Relaxed surfaces of Dy6Ga3Sn7 (P-6)

Miller indices refer to the conventional cell with roughly a = 7.4 Å, c = 8.5 Å. A slab's termination, or an adsorbate's site, needn't be the most stable one. Unless it was free, the lattice is the bulk crystal's, which may come from another functional.

A (10-10) slab (12 Dy, 6 Ga and 14 Sn atoms), relaxed in r2SCAN with the first 12 atoms held:
32
Lattice="7.3628 0 0 0 8.4792 0 0 0 26.4344" pbc="T T F"
Dy 5.026 2.09 11.681
Dy 5.026 6.389 11.681
Ga 0 0 11.933
Sn 0 4.24 11.933
Sn 2.669 0 12.327
Sn 2.814 4.24 12.388
Sn 5.687 0 14.046
Dy 0.951 2.09 14.083
Sn 5.561 4.24 14.142
Dy 0.951 6.389 14.083
Sn 2.669 4.24 15.644
Sn 2.689 0 15.801
Sn 2.192 0 7.643
Sn 2.18 4.24 7.678
Dy 4.476 2.112 7.955
Dy 4.476 6.367 7.955
Sn 6.478 4.24 9.05
Sn 6.381 0 9.339
Ga 3.665 0 9.865
Ga 3.721 4.24 9.87
Dy 1.408 2.102 10.049
Dy 1.408 6.377 10.049
Ga 7.349 0 16.163
Ga 7.358 4.24 16.159
Dy 5.023 2.118 16.436
Dy 5.023 6.361 16.436
Dy 1.29 2.076 17.956
Dy 1.29 6.404 17.956
Ga 3.533 0 18.445
Sn 3.507 4.24 18.532
Sn 6.261 0 18.639
Sn 6.386 4.24 18.672

A (10-11) slab (18 Dy, 9 Ga and 21 Sn atoms), relaxed in r2SCAN with the first 19 atoms held:
48
Lattice="7.3628 0 0 3.6814 10.6092 0 0 0 29.9945" pbc="T T F"
Ga 3.681 2.111 11.926
Dy 8.707 9.876 12.132
Sn 9.369 6.784 12.766
Dy 1.387 3.692 13.399
Sn 7.363 0.834 13.625
Sn 2.814 0.56 13.989
Dy 4.632 8.433 14.051
Sn 6.37 5.729 14.168
Ga 3.681 5.499 14.474
Dy 5.026 2.702 14.715
Sn 9.243 10.115 15.391
Dy 8.749 7.034 15.912
Ga 7.363 4.222 16.173
Sn 2.669 3.985 16.488
Dy 0.951 1.259 16.635
Sn 6.35 9.212 16.591
Ga 3.681 8.888 17.022
Dy 5.026 6.044 17.228
Sn 5.687 2.951 17.862
Sn 5.51 10.378 7.696
Sn 3.566 4.634 8.208
Dy 5.068 7.291 8.523
Sn 6.351 4.264 8.802
Sn 10.086 9.447 8.939
Dy 4.465 1.526 9.044
Ga 7.308 9.166 9.313
Dy 8.71 6.403 9.688
Sn 1.95 3.247 10.14
Dy 1.423 0.184 10.902
Ga 3.7 8.039 11.074
Sn 6.409 2.485 11.339
Dy 4.543 5.058 11.543
Sn 6.393 7.709 11.49
Dy 8.783 10.457 18.507
Sn 7.375 7.596 18.712
Dy 8.311 4.631 19.086
Sn 2.753 1.94 19.21
Sn 2.932 7.221 19.269
Ga 7.372 1.705 19.557
Dy 5.046 9.564 19.822
Sn 5.636 6.552 20.842
Dy 5.004 3.354 20.951
Ga 3.558 0.35 21.382
Dy 8.396 8.155 21.584
Sn 6.281 0.365 21.675
Sn 2.58 5.395 21.982
Dy 1.383 2.4 22.062
Ga 7.318 4.855 22.083

A (11-20) slab (18 Dy, 9 Ga and 21 Sn atoms), relaxed in r2SCAN with the first 16 atoms held:
48
Lattice="8.4792 0 0 0 12.7528 0 0 0 25.5173" pbc="T T F"
Ga 0 2.125 11.351
Ga 4.24 2.125 11.351
Ga 0 10.627 11.351
Sn 4.24 10.627 11.351
Dy 2.09 0.025 12.302
Dy 6.389 0.025 12.302
Dy 2.09 3.999 12.696
Dy 6.389 3.999 12.696
Dy 2.09 8.729 12.738
Dy 6.389 8.729 12.738
Sn 4.24 6.461 13.231
Sn 0 6.365 13.357
Sn 4.24 1.586 14.02
Sn 0 1.743 14.04
Sn 0 11.022 14.02
Sn 4.24 11.083 14.166
Sn 4.24 4.232 7.511
Ga 0 4.252 7.73
Ga 0 8.489 7.704
Ga 4.24 8.615 7.758
Dy 2.101 6.376 8.664
Dy 6.379 6.376 8.664
Dy 2.105 2.481 9.147
Dy 6.374 2.481 9.147
Dy 2.078 10.242 9.086
Dy 6.402 10.242 9.086
Sn 4.24 0.079 9.456
Sn 0 12.74 9.595
Sn 0 4.705 10.442
Sn 4.24 4.682 10.391
Sn 4.24 7.885 10.429
Sn 0 8.057 10.444
Ga 0 4.26 15.075
Sn 4.24 4.296 15.137
Ga 0 8.511 15.06
Ga 4.24 8.467 15.063
Dy 2.042 6.43 15.941
Dy 6.437 6.43 15.941
Dy 2.11 2.37 16.398
Dy 6.369 2.37 16.398
Dy 2.133 10.31 16.411
Dy 6.346 10.31 16.411
Sn 0 12.722 16.601
Sn 4.24 0 16.838
Sn 0 4.448 17.718
Sn 4.24 8.104 17.736
Sn 0 8.295 17.714
Sn 4.24 4.752 17.967

A (21-30) slab (30 Dy, 15 Ga and 35 Sn atoms), relaxed in r2SCAN with the first 32 atoms held:
80
Lattice="8.4792 0 0 0 19.4802 0 0 0 28.3514" pbc="T T F"
Ga 0 2.783 12.49
Sn 4.24 2.783 12.49
Dy 2.09 15.501 12.557
Dy 6.389 15.501 12.557
Sn 0 9.623 12.775
Sn 4.24 9.655 12.93
Ga 0 6.957 13.293
Ga 4.24 6.957 13.293
Sn 4.24 12.88 13.402
Dy 2.09 0.657 13.493
Dy 6.389 0.657 13.493
Sn 0 13.031 13.451
Sn 4.24 17.816 13.549
Sn 0 17.698 13.654
Dy 2.09 4.714 13.83
Dy 6.389 4.714 13.83
Ga 0 15.306 14.9
Sn 4.24 15.306 14.9
Dy 2.09 8.543 14.967
Dy 6.389 8.543 14.967
Sn 0 2.666 15.185
Sn 4.24 2.698 15.34
Ga 0 0 15.704
Ga 4.24 0 15.704
Sn 4.24 5.923 15.812
Sn 0 6.073 15.861
Dy 2.09 13.18 15.903
Dy 6.389 13.18 15.903
Sn 4.24 10.859 15.959
Sn 0 10.741 16.064
Dy 2.09 17.237 16.24
Dy 6.389 17.237 16.24
Sn 4.24 16.696 7.52
Ga 0 16.749 7.718
Ga 0 1.302 8.492
Ga 4.24 1.444 8.573
Sn 4.24 12.22 8.827
Dy 2.101 14.614 8.762
Dy 6.378 14.614 8.762
Sn 0 12.117 8.886
Dy 2.103 18.564 9.056
Dy 6.376 18.564 9.056
Sn 4.24 9.538 9.909
Ga 0 9.579 9.982
Dy 2.077 2.817 10.187
Dy 6.402 2.817 10.187
Sn 4.24 16.577 10.421
Sn 0 16.582 10.453
Ga 0 13.913 10.889
Ga 4.24 13.918 10.908
Sn 4.24 5.289 11.045
Sn 4.24 0.282 11.07
Sn 0 0.443 11.118
Sn 0 5.162 11.165
Dy 2.083 7.669 11.194
Dy 6.396 7.669 11.194
Dy 2.116 11.645 11.392
Dy 6.363 11.645 11.392
Ga 0 8.364 17.336
Dy 2.115 1.573 17.377
Dy 6.364 1.573 17.377
Sn 4.24 8.362 17.367
Sn 0 15.179 17.728
Sn 4.24 15.325 17.964
Sn 0 3.904 18.086
Ga 0 12.458 18.072
Ga 4.24 12.475 18.061
Sn 4.24 3.913 18.242
Dy 2.091 6.303 18.319
Dy 6.388 6.303 18.319
Sn 0 18.816 18.268
Sn 4.24 18.766 18.26
Dy 2.079 10.294 18.502
Dy 6.401 10.294 18.502
Dy 2.117 13.726 19.66
Dy 6.362 13.726 19.66
Sn 0 8.19 20.014
Sn 4.24 8.319 20.244
Sn 4.24 11.526 20.619
Sn 0 11.6 20.647
